Relaxed structures: Mg2Al2S2Se3

A uniaxial stress strained Mg2Al2S2Se3 along [1-100]. Positive strain is tensile. Indices refer to the conventional cell of the ordered crystal (P-3m1). The atoms and the rest of the lattice relaxed, so that the only stress is the imposed one.

Mg2Al2S2Se3 (P-3m1), relaxed in PBEsol+D4+SOC (our DFT code):
{"group": "P-3m1", "cell": {"a": 3.783, "c": 15.45}, "sites": [["Al", "2d", "1/3", "2/3", 0.6733], ["Mg", "2d", "1/3", "2/3", 0.103], ["S", "2d", "1/3", "2/3", 0.8133], ["Se", "1a", 0, 0, 0], ["Se", "2d", "1/3", "2/3", 0.3981]]}

Mg2Al2S2Se3 (P-3m1), relaxed in vdW-DF-C09 (SIESTA):
{"group": "P-3m1", "cell": {"a": 3.829, "c": 15.627}, "sites": [["Al", "2d", "1/3", "2/3", 0.6728], ["Mg", "2d", "1/3", "2/3", 0.1035], ["S", "2d", "1/3", "2/3", 0.8131], ["Se", "1a", 0, 0, 0], ["Se", "2d", "1/3", "2/3", 0.3984]]}

Mg2Al2S2Se3 (P-3m1), -1.5% uniaxial strain along [1-100], relaxed in HSE06+D3 (VASP):
{"group": "C2/m", "cell": {"a": 6.488, "b": 3.822, "c": 15.822, "beta": 90.12}, "sites": [["Al", "4i", 0.1642, 0.5, 0.3201], ["Mg", "4i", 0.1656, 0.5, 0.8989], ["S", "4i", 0.1701, 0.5, 0.1838], ["Se", "2a", 0, 0, 0], ["Se", "4i", 0.1707, 0.5, 0.6112]]}

Mg2Al2S2Se3 (P-3m1), -1.5% uniaxial strain along [1-100], relaxed in rVV10 (VASP):
{"group": "C2/m", "cell": {"a": 6.597, "b": 3.886, "c": 15.793, "beta": 90.14}, "sites": [["Al", "4i", 0.1647, 0.5, 0.3248], ["Mg", "4i", 0.1656, 0.5, 0.8966], ["S", "4i", 0.1701, 0.5, 0.1864], ["Se", "2a", 0, 0, 0], ["Se", "4i", 0.1701, 0.5, 0.6046]]}

Mg2Al2S2Se3 (P-3m1), -1.5% uniaxial strain along [1-100], relaxed in r2SCAN+D3(BJ) (our DFT code):
{"group": "C2/m", "cell": {"a": 6.491, "b": 3.823, "c": 15.696, "beta": 90.14}, "sites": [["Al", "4i", 0.1644, 0.5, 0.3234], ["Mg", "4i", 0.1655, 0.5, 0.898], ["S", "4i", 0.1702, 0.5, 0.1859], ["Se", "2a", 0, 0, 0], ["Se", "4i", 0.1705, 0.5, 0.6074]]}

Mg2Al2S2Se3 (P-3m1), -3% uniaxial strain along [1-100], relaxed in HSE06+D3 (VASP):
{"group": "C2/m", "cell": {"a": 6.39, "b": 3.843, "c": 15.855, "beta": 90.28}, "sites": [["Al", "4i", 0.1617, 0.5, 0.3199], ["Mg", "4i", 0.1639, 0.5, 0.8989], ["S", "4i", 0.1747, 0.5, 0.1841], ["Se", "2a", 0, 0, 0], ["Se", "4i", 0.1749, 0.5, 0.611]]}

Mg2Al2S2Se3 (P-3m1), -3% uniaxial strain along [1-100], relaxed in rVV10 (VASP):
{"group": "C2/m", "cell": {"a": 6.496, "b": 3.908, "c": 15.826, "beta": 90.25}, "sites": [["Al", "4i", 0.161, 0.5, 0.3246], ["Mg", "4i", 0.1644, 0.5, 0.8966], ["S", "4i", 0.1738, 0.5, 0.1867], ["Se", "2a", 0, 0, 0], ["Se", "4i", 0.1755, 0.5, 0.6044]]}

Mg2Al2S2Se3 (P-3m1), -3% uniaxial strain along [1-100], relaxed in r2SCAN+D3(BJ) (our DFT code):
{"group": "C2/m", "cell": {"a": 6.392, "b": 3.844, "c": 15.728, "beta": 90.31}, "sites": [["Al", "4i", 0.1616, 0.5, 0.3232], ["Mg", "4i", 0.1638, 0.5, 0.898], ["S", "4i", 0.1748, 0.5, 0.1862], ["Se", "2a", 0, 0, 0], ["Se", "4i", 0.175, 0.5, 0.6072]]}

Mg2Al2S2Se3 (P-3m1), -4.5% uniaxial strain along [1-100], relaxed in HSE06+D3 (VASP):
{"group": "C2/m", "cell": {"a": 6.291, "b": 3.866, "c": 15.88, "beta": 90.47}, "sites": [["Al", "4i", 0.1584, 0.5, 0.3198], ["Mg", "4i", 0.1617, 0.5, 0.8988], ["S", "4i", 0.1803, 0.5, 0.1844], ["Se", "2a", 0, 0, 0], ["Se", "4i", 0.1801, 0.5, 0.6108]]}

Mg2Al2S2Se3 (P-3m1), -4.5% uniaxial strain along [1-100], relaxed in rVV10 (VASP):
{"group": "C2/m", "cell": {"a": 6.396, "b": 3.933, "c": 15.854, "beta": 90.4}, "sites": [["Al", "4i", 0.1578, 0.5, 0.3245], ["Mg", "4i", 0.1627, 0.5, 0.8965], ["S", "4i", 0.1786, 0.5, 0.187], ["Se", "2a", 0, 0, 0], ["Se", "4i", 0.1808, 0.5, 0.6042]]}

Mg2Al2S2Se3 (P-3m1), -4.5% uniaxial strain along [1-100], relaxed in r2SCAN+D3(BJ) (our DFT code):
{"group": "C2/m", "cell": {"a": 6.294, "b": 3.868, "c": 15.754, "beta": 90.51}, "sites": [["Al", "4i", 0.1583, 0.5, 0.3231], ["Mg", "4i", 0.1617, 0.5, 0.898], ["S", "4i", 0.1804, 0.5, 0.1865], ["Se", "2a", 0, 0, 0], ["Se", "4i", 0.1803, 0.5, 0.607]]}

Mg2Al2S2Se3 (P-3m1), -4.5% uniaxial strain along [1-100], relaxed in PBEsol+D4+SOC (our DFT code):
{"group": "C2/m", "cell": {"a": 6.259, "b": 3.854, "c": 15.544, "beta": 90.78}, "sites": [["Al", "4i", 0.156, 0.5, 0.3261], ["Mg", "4i", 0.1584, 0.5, 0.8969], ["S", "4i", 0.1862, 0.5, 0.1876], ["Se", "2a", 0, 0, 0], ["Se", "4i", 0.1823, 0.5, 0.6015]]}

Mg2Al2S2Se3 (P-3m1), -4.5% uniaxial strain along [1-100], relaxed in vdW-DF-C09 (SIESTA):
{"group": "C2/m", "cell": {"a": 6.333, "b": 3.9, "c": 15.711, "beta": 90.81}, "sites": [["Al", "4i", 0.1533, 0.5, 0.3266], ["Mg", "4i", 0.1579, 0.5, 0.8964], ["S", "4i", 0.1868, 0.5, 0.188], ["Se", "2a", 0, 0, 0], ["Se", "4i", 0.1847, 0.5, 0.6011]]}

Mg2Al2S2Se3 (P-3m1), -4.5% uniaxial strain along [1-100], other dimensions held, relaxed in HSE06+D3 (VASP):
{"group": "C2/m", "cell": {"a": 6.291, "b": 3.803, "c": 15.776, "beta": 90.0}, "sites": [["Al", "4i", 0.1571, 0.5, 0.3223], ["Mg", "4i", 0.1641, 0.5, 0.8981], ["S", "4i", 0.1746, 0.5, 0.1861], ["Se", "2a", 0, 0, 0], ["Se", "4i", 0.1812, 0.5, 0.6071]]}

Mg2Al2S2Se3 (P-3m1), -4.5% uniaxial strain along [1-100], other dimensions held, relaxed in rVV10 (VASP):
{"group": "C2/m", "cell": {"a": 6.396, "b": 3.867, "c": 15.752, "beta": 90.0}, "sites": [["Al", "4i", 0.1577, 0.5, 0.3262], ["Mg", "4i", 0.1645, 0.5, 0.8962], ["S", "4i", 0.174, 0.5, 0.188], ["Se", "2a", 0, 0, 0], ["Se", "4i", 0.1804, 0.5, 0.6015]]}

Mg2Al2S2Se3 (P-3m1), -4.5% uniaxial strain along [1-100], other dimensions held, relaxed in r2SCAN+D3(BJ) (our DFT code):
{"group": "C2/m", "cell": {"a": 6.293, "b": 3.805, "c": 15.655, "beta": 90.0}, "sites": [["Al", "4i", 0.1577, 0.5, 0.3251], ["Mg", "4i", 0.164, 0.5, 0.8974], ["S", "4i", 0.1748, 0.5, 0.1877], ["Se", "2a", 0, 0, 0], ["Se", "4i", 0.1807, 0.5, 0.6039]]}
